Relaxed structures: P41212 TeO2(101) on P42/mnm MgSb2O6(001)

1 cell of TeO2(101) on 2 of MgSb2O6(001), with [010] along [100]; the film is strained by +3.6% and −2.6% in the plane and +0.5% along its normal. The learned potential PET-MAD placed the film on the substrate, for up to three pairs of terminations. DFT then relaxed up to 6 Å on each side of the interface, with the rest of the substrate held and the rest of the film rigid, and the same atoms of each slab alone.

The interface (8 Mg, 88 O, 16 Sb and 20 Te atoms), relaxed in r2SCAN+rVV10:
132
Lattice="4.6503 0 0 0 9.3006 0 0 0 51.2" pbc="T T F"
O 1.28 1.277 6.518
O 3.373 3.37 6.514
O 1.28 5.928 6.518
O 3.373 8.02 6.514
Sb 0 0 6.954
Sb 0 4.65 6.954
Mg 2.325 2.324 8.128
Mg 2.325 6.974 8.128
O 3.736 0.913 8.43
O 0.914 3.735 8.43
O 3.736 5.564 8.43
O 0.914 8.385 8.43
O 1.405 1.403 9.927
O 3.245 3.246 9.926
O 1.405 6.054 9.927
O 3.245 7.896 9.926
Sb 0.001 4.649 9.966
Sb 0.001 9.299 9.966
O 3.729 0.924 11.431
Sb 2.326 2.325 11.425
O 0.923 3.727 11.432
O 3.729 5.574 11.431
Sb 2.326 6.975 11.425
O 0.923 8.378 11.432
Mg 0 0 12.994
O 1.437 1.437 12.994
O 3.213 3.213 12.994
Mg 0 4.65 12.994
O 1.437 6.087 12.994
O 3.213 7.864 12.994
Sb 2.325 2.325 14.544
Sb 2.325 6.975 14.544
O 3.729 0.921 14.579
O 0.921 3.729 14.579
O 3.729 5.571 14.579
O 0.921 8.38 14.579
O 1.404 1.404 16.035
O 3.246 3.246 16.035
O 1.404 6.055 16.035
O 3.246 7.896 16.035
Sb 0 0 16.07
Sb 0 4.65 16.07
O 3.762 0.888 17.621
Mg 2.325 2.325 17.621
O 0.888 3.762 17.621
O 3.762 5.539 17.621
Mg 2.325 6.975 17.621
O 0.888 8.412 17.621
O 1.389 1.405 19.183
O 3.259 3.24 19.182
Sb 0.002 4.658 19.18
O 1.395 6.071 19.205
O 3.261 7.896 19.193
Sb 0.001 9.298 19.186
Sb 2.323 2.321 20.638
O 3.699 0.893 20.68
O 0.927 3.729 20.659
O 3.714 5.563 20.663
Sb 2.34 6.993 20.671
O 0.94 8.4 20.691
O 1.359 1.464 22.193
O 3.229 3.22 22.163
O 1.383 6.072 22.18
O 3.264 7.805 22.257
Mg 0.003 4.628 22.373
Mg 4.631 9.298 22.443
Sb 2.258 2.376 23.655
Sb 2.363 6.747 23.708
O 3.747 5.531 23.915
O 3.611 1.089 23.999
O 1.091 3.817 24.006
O 1.23 8.316 24.021
O 1.449 1.607 25.359
O 2.124 6.631 25.745
Te 2.245 9.212 25.784
Te 0.268 3.361 26.447
O 2.053 3.973 26.644
O 0.687 8.786 26.787
O 4.343 5.168 27.15
O 3.063 0.916 27.395
Te 2.555 5.851 27.387
O 3.493 7.514 28.145
O 0.369 2.597 28.217
Te 4.29 9.212 28.447
Te 1.882 2.909 29.676
O 2.656 0.125 29.862
O 1.288 4.688 29.864
O 0.934 7.381 30.345
Te 4.438 5.942 30.705
O 0.773 1.957 30.859
O 3.098 3.444 31.37
Te 2.112 8.766 31.524
O 3.218 7.259 31.84
O 3.667 0.619 32.348
O 0.33 5.292 32.393
Te 4.207 2.44 32.527
Te 1.885 5.591 33.763
O 2.653 2.731 33.895
O 1.337 7.411 33.938
O 0.892 0.77 34.459
Te 4.434 8.565 34.767
O 0.773 4.59 34.922
O 3.098 6.077 35.433
Te 2.112 2.099 35.587
O 3.218 0.592 35.904
O 3.667 3.252 36.411
O 0.33 7.925 36.456
Te 4.207 5.073 36.591
Te 1.885 8.224 37.827
O 1.337 0.744 38.002
O 2.653 5.364 37.958
O 0.892 3.403 38.522
Te 4.434 1.897 38.831
O 0.773 7.223 38.986
O 3.098 8.71 39.497
Te 2.112 4.731 39.651
O 3.256 3.254 39.989
O 0.339 1.201 40.507
O 3.667 5.949 40.487
Te 4.214 7.741 40.675
Te 1.916 1.693 41.841
O 1.165 3.401 41.808
O 2.675 8.129 42.097
O 1.694 5.7 42.969
O 0.701 0.851 43.117
Te 0.051 4.742 43.076
O 2.988 2.391 43.484
Te 2.428 7.465 43.873
O 4.043 6.511 44.104
Te 4.281 1.555 44.59
O 0.409 3.654 44.557
O 3.357 9.16 44.66

The strained slab of P41212 TeO2(101) alone (40 O and 20 Te atoms), relaxed in r2SCAN+rVV10:
60
Lattice="4.6503 0 0 0 9.3006 0 0 0 32" pbc="T T F"
O 1.058 1.566 6.527
O 2.717 7.03 6.628
Te 1.942 9.162 6.604
O 1.657 4.231 7.055
Te 0.082 3.231 7.318
O 0.635 8.347 7.681
O 3.022 0.54 8.065
Te 2.34 5.96 8.105
O 3.939 4.953 8.257
O 0.361 2.571 9.075
Te 4.226 9 9.342
O 3.495 7.292 9.366
Te 1.885 2.961 10.516
O 2.661 0.181 10.674
O 1.324 4.745 10.679
O 0.912 7.44 11.19
Te 4.422 5.963 11.516
O 0.77 1.994 11.684
O 3.095 3.48 12.195
Te 2.108 8.802 12.35
O 3.214 7.295 12.666
O 3.663 0.655 13.174
O 0.327 5.328 13.219
Te 4.203 2.476 13.353
Te 1.881 5.627 14.589
O 2.65 2.767 14.72
O 1.334 7.447 14.764
O 0.888 0.806 15.284
Te 4.43 8.601 15.592
O 0.77 4.627 15.748
O 3.095 6.113 16.259
Te 2.108 2.135 16.413
O 3.214 0.628 16.73
O 3.663 3.288 17.237
O 0.327 7.961 17.282
Te 4.203 5.109 17.416
Te 1.881 8.26 18.652
O 1.334 0.78 18.827
O 2.65 5.4 18.784
O 0.888 3.439 19.348
Te 4.43 1.933 19.656
O 0.77 7.259 19.811
O 3.095 8.746 20.323
Te 2.108 4.768 20.477
O 3.252 3.29 20.815
O 0.336 1.237 21.332
O 3.664 5.985 21.312
Te 4.21 7.777 21.5
O 1.162 3.437 22.633
Te 1.913 1.729 22.666
O 2.671 8.165 22.922
O 1.69 5.736 23.795
O 0.697 0.887 23.943
Te 0.047 4.778 23.901
O 2.984 2.428 24.309
Te 2.425 7.501 24.699
O 4.04 6.547 24.93
Te 4.277 1.591 25.415
O 0.406 3.69 25.382
O 3.354 9.197 25.485
